Relaxed surfaces of TiW2O8 (P2/c)

Miller indices refer to the conventional cell with roughly a = 4.9 Å, b = 5.7 Å, c = 10.3 Å, beta = 117.8°. A slab's termination, or an adsorbate's site, needn't be the most stable one. Unless it was free, the lattice is the bulk crystal's, which may come from another functional.

A (010) slab (32 O, 4 Ti and 8 W atoms), relaxed in r2SCAN:
44
Lattice="4.9015 0 0 -0.0408 9.1507 0 0 0 25.1669" pbc="T T F"
O 1.576 0.993 7.29
O 0.855 3.583 7.29
O 2.454 5.82 7.586
O 4.837 7.906 7.586
W 0.886 0.079 8.527
W 1.545 4.497 8.527
Ti 3.646 6.863 8.594
O 4.376 1.052 9.128
O 2.956 3.523 9.128
O 4.865 5.493 9.106
O 2.426 8.233 9.106
O 2.626 5.797 10.123
O 4.665 7.929 10.123
O 1.898 1.026 10.375
O 0.533 3.55 10.375
W 3.509 0.052 10.72
W 3.823 4.524 10.72
O 4.497 1.178 11.708
O 2.835 3.397 11.708
Ti 1.215 2.288 11.821
O 4.361 5.686 12.041
O 2.93 8.04 12.041
O 1.931 1.111 13.126
O 0.5 3.464 13.126
Ti 3.646 6.863 13.346
O 2.026 5.753 13.459
O 0.364 7.973 13.459
W 1.038 4.627 14.447
W 1.352 9.099 14.447
O 4.328 5.601 14.792
O 2.963 8.125 14.792
O 0.196 1.221 15.044
O 2.235 3.354 15.044
O 1.905 5.627 16.038
O 0.485 8.099 16.038
O 2.434 0.918 16.061
O -0.004 3.657 16.061
Ti 1.215 2.288 16.573
W 3.316 4.654 16.64
W 3.975 9.072 16.64
O 0.023 1.245 17.581
O 2.407 3.331 17.581
O 4.006 5.568 17.877
O 3.285 8.158 17.877

A (010) slab (32 O, 4 Ti and 8 W atoms), relaxed in r2SCAN:
44
Lattice="4.9015 0 0 -0.0408 9.1507 0 0 0 24.9664" pbc="T T F"
O 3.214 5.265 6.544
O 4.077 8.461 6.544
O 2.024 1.096 7.393
O 0.407 3.479 7.393
W 3.401 0.027 7.906
W 3.93 4.549 7.906
O 4.589 1.14 8.654
Ti 1.215 2.288 8.651
O 2.743 3.436 8.654
O 4.42 5.829 9.081
O 2.871 7.897 9.081
O 1.886 1.136 10.146
O 0.544 3.439 10.146
O 2.066 5.765 10.524
Ti 3.646 6.863 10.516
O 0.324 7.961 10.524
W 1.178 0.137 11.459
W 1.252 4.439 11.459
O 4.486 5.563 11.847
O 2.805 8.163 11.847
O 4.613 1.05 11.852
O 2.718 3.525 11.852
O 2.055 0.988 13.119
O 0.375 3.587 13.119
O 2.142 5.625 13.114
O 0.247 8.101 13.114
W 3.608 4.712 13.507
W 3.683 9.014 13.507
O 4.537 1.19 14.443
O 2.795 3.385 14.443
Ti 1.215 2.288 14.45
O 4.316 5.711 14.82
O 2.975 8.015 14.82
O 1.989 1.254 15.885
O 0.441 3.322 15.885
O 2.118 5.715 16.312
Ti 3.646 6.863 16.315
O 0.272 8.011 16.312
W 0.93 4.602 17.061
W 1.459 9.124 17.061
O 4.454 5.672 17.573
O 2.837 8.054 17.573
O 0.784 0.69 18.422
O 1.646 3.886 18.422

A (011) slab (48 O, 6 Ti and 12 W atoms), relaxed in r2SCAN:
66
Lattice="4.9015 0 0 -0.0408 10.8077 0 0 0 29.6481" pbc="T T F"
O 3.214 8.868 7.03
O 1.823 4.36 7.33
W 3.917 9.123 8.549
O 4.227 0.114 8.738
O 0.466 8.029 8.699
O 0.319 2.531 8.807
W 1.174 4.182 8.879
O 4.563 5.162 8.856
Ti 3.845 1.698 9.733
O 2.789 8.509 9.788
O 2.832 3.397 9.859
O 2.046 5.79 9.924
O 2.13 0.729 10.091
Ti 1.24 7.499 10.358
W 3.752 5.01 10.823
O 0.255 3.987 11.042
O 4.529 6.648 10.963
O 0.59 9.366 11.004
O 4.607 1.25 11.354
W 1.4 0.057 11.599
O 1.852 7.404 12.244
O 2.254 1.9 12.403
O 2.816 10.276 12.411
O 3.052 4.86 12.5
W 3.697 1.332 13.282
O 0.463 0.214 13.467
O 4.596 8.2 13.734
O 4.335 2.923 13.788
O 0.379 5.593 13.807
W 1.169 7.234 13.88
Ti 3.677 4.706 14.306
O 2.883 0.704 14.748
O 2.852 6.471 14.798
O 2.06 3.787 14.9
O 2.05 8.828 14.85
Ti 1.224 10.593 15.342
W 3.733 8.065 15.768
O 4.523 9.706 15.841
O 0.607 1.569 15.86
O 0.306 7.1 15.914
O 4.479 4.278 16.181
W 1.245 3.16 16.366
O 1.85 10.44 17.148
O 2.688 2.592 17.245
O 2.085 5.024 17.237
O 3.049 7.895 17.404
W 3.542 4.435 18.049
O 0.335 3.242 18.294
O 4.687 0.505 18.606
O 4.312 5.933 18.645
O 0.372 8.652 18.685
W 1.15 10.289 18.825
Ti 3.662 7.8 19.29
O 2.812 3.763 19.557
O 2.855 9.51 19.724
O 2.11 1.095 19.789
Ti 1.097 2.794 19.915
O 2.113 6.79 19.86
W 3.769 0.31 20.769
O 4.623 1.961 20.841
O 0.338 10.137 20.792
O 0.715 4.378 20.91
O 4.436 7.271 20.949
W 0.985 6.177 21.099
O 3.119 0.132 22.318
O 1.688 6.432 22.618

A (10-4) slab (80 O, 10 Ti and 20 W atoms), relaxed in r2SCAN:
110
Lattice="5.7507 0 0 0 17.3539 0 0 0 26.7595" pbc="T T F"
O 3.999 7.925 6.051
O 1.752 16.602 6.051
O 5.377 1.676 7.193
O 0.373 10.353 7.193
O 2.229 6.176 7.526
O 3.522 14.853 7.526
O 5.116 5.991 7.579
W 3.737 7.249 7.572
O 0.635 14.668 7.579
W 2.014 15.926 7.572
O 3.303 0.05 8.13
O 2.447 8.727 8.13
W 4.282 1.529 8.479
W 1.469 10.206 8.479
Ti 0.843 5.521 8.644
Ti 4.907 14.198 8.644
O 3.413 3.111 8.664
O 2.338 11.788 8.664
O 0.849 3.73 8.785
O 4.902 12.407 8.785
O 4.723 8.068 9.013
O 1.028 16.745 9.013
O 5.209 1.29 10.021
O 2.255 5.385 10.03
O 0.542 9.967 10.021
O 3.495 14.062 10.03
O 5.168 5.633 10.116
O 0.583 14.31 10.116
W 2.056 3.355 10.215
W 3.695 12.032 10.215
O 2.121 1.532 10.276
O 3.63 10.209 10.276
Ti 0.821 0.142 10.647
Ti 4.93 8.819 10.647
O 3.56 3.73 11.306
O 2.191 12.407 11.306
W 3.987 5.573 11.417
O 3.52 7.424 11.424
O 0.618 7.714 11.413
W 1.764 14.25 11.417
O 2.231 16.101 11.424
O 5.133 16.391 11.413
O 0.928 3.557 11.604
O 4.822 12.234 11.604
O 0.85 0.933 12.547
O 4.901 9.61 12.547
O 3.491 0.814 12.681
W 1.833 7.749 12.742
O 2.259 9.491 12.681
W 3.917 16.426 12.742
O 5.106 5.452 12.777
O 2.193 5.71 12.768
O 0.645 14.129 12.777
O 3.557 14.387 12.768
Ti 0.994 4.338 13.38
Ti 4.757 13.015 13.38
W 1.833 0.928 14.018
O 2.193 2.967 13.991
O 5.106 3.225 13.982
W 3.917 9.605 14.018
O 3.557 11.644 13.991
O 0.645 11.902 13.982
O 3.491 7.863 14.079
O 2.259 16.54 14.079
O 0.85 7.744 14.213
O 4.901 16.421 14.213
O 0.928 5.12 15.156
O 4.822 13.797 15.156
O 0.618 0.963 15.346
O 3.52 1.253 15.335
W 3.987 3.104 15.342
O 5.133 9.64 15.346
O 2.231 9.93 15.335
W 1.764 11.781 15.342
O 3.56 4.947 15.453
O 2.191 13.624 15.453
Ti 0.821 8.535 16.112
Ti 4.93 17.212 16.112
W 2.056 5.322 16.545
O 2.121 7.145 16.484
W 3.695 13.999 16.545
O 3.63 15.822 16.484
O 5.168 3.044 16.643
O 0.583 11.721 16.643
O 2.255 3.292 16.73
O 5.209 7.387 16.738
O 3.495 11.969 16.73
O 0.542 16.064 16.738
O 4.723 0.609 17.747
O 1.028 9.286 17.747
O 0.849 4.946 17.974
O 4.902 13.623 17.974
Ti 0.843 3.156 18.116
O 3.413 5.566 18.095
Ti 4.907 11.833 18.116
O 2.338 14.243 18.095
W 4.282 7.148 18.28
W 1.469 15.825 18.28
O 3.303 8.627 18.629
O 2.447 17.304 18.629
W 3.737 1.428 19.187
O 2.229 2.501 19.233
O 5.116 2.686 19.18
W 2.014 10.105 19.187
O 3.522 11.178 19.233
O 0.635 11.363 19.18
O 5.377 7.001 19.566
O 0.373 15.678 19.566
O 3.999 0.751 20.708
O 1.752 9.428 20.708

A (100) slab (48 O, 6 Ti and 12 W atoms), relaxed in r2SCAN:
66
Lattice="5.7507 0 0 0 10.3616 0 0 0 26.083" pbc="T T F"
O 0.388 4.693 7.533
O 3.238 4.761 7.522
O 2.513 9.942 7.522
O 5.363 9.874 7.533
O 1.023 1.982 7.603
O 4.727 7.163 7.603
O 3.431 2.282 8.049
W 1.807 3.633 7.98
O 2.319 7.463 8.049
W 3.944 8.814 7.98
Ti 1.084 0.313 8.487
Ti 4.667 5.494 8.487
O 5.325 1.101 9.695
O 1.86 3.71 9.682
O 4.713 3.874 9.653
O 0.425 6.282 9.695
O 3.891 8.89 9.682
O 1.038 9.055 9.653
W 3.989 2.232 9.757
W 1.762 7.413 9.757
O 2.321 1.064 10.074
O 3.43 6.245 10.074
O 3.574 2.426 11.704
O 2.177 7.607 11.704
O 0.57 2.445 11.943
O 5.181 7.626 11.943
W 1.864 1.205 12.035
W 3.887 6.385 12.035
O 4.853 4.866 12.124
O 0.897 10.047 12.124
O 2.256 4.982 12.312
O 3.495 10.163 12.312
Ti 4.874 3.173 13.041
Ti 0.876 8.353 13.041
O 2.256 1.363 13.771
O 3.495 6.544 13.771
O 4.853 1.479 13.959
W 1.864 5.14 14.048
O 0.897 6.659 13.959
W 3.887 10.321 14.048
O 0.57 3.9 14.14
O 5.181 9.081 14.14
O 3.574 3.919 14.379
O 2.177 9.1 14.379
O 3.43 0.1 16.009
O 2.321 5.281 16.009
W 3.989 4.113 16.326
W 1.762 9.294 16.326
O 0.425 0.063 16.388
O 4.713 2.471 16.43
O 1.86 2.635 16.401
O 5.325 5.244 16.388
O 1.038 7.652 16.43
O 3.891 7.816 16.401
Ti 4.667 0.851 17.596
Ti 1.084 6.032 17.596
O 3.431 4.063 18.034
O 2.319 9.244 18.034
W 1.807 2.712 18.103
W 3.944 7.892 18.103
O 1.023 4.363 18.48
O 4.727 9.543 18.48
O 3.238 1.584 18.561
O 0.388 1.652 18.55
O 2.513 6.765 18.561
O 5.363 6.833 18.55
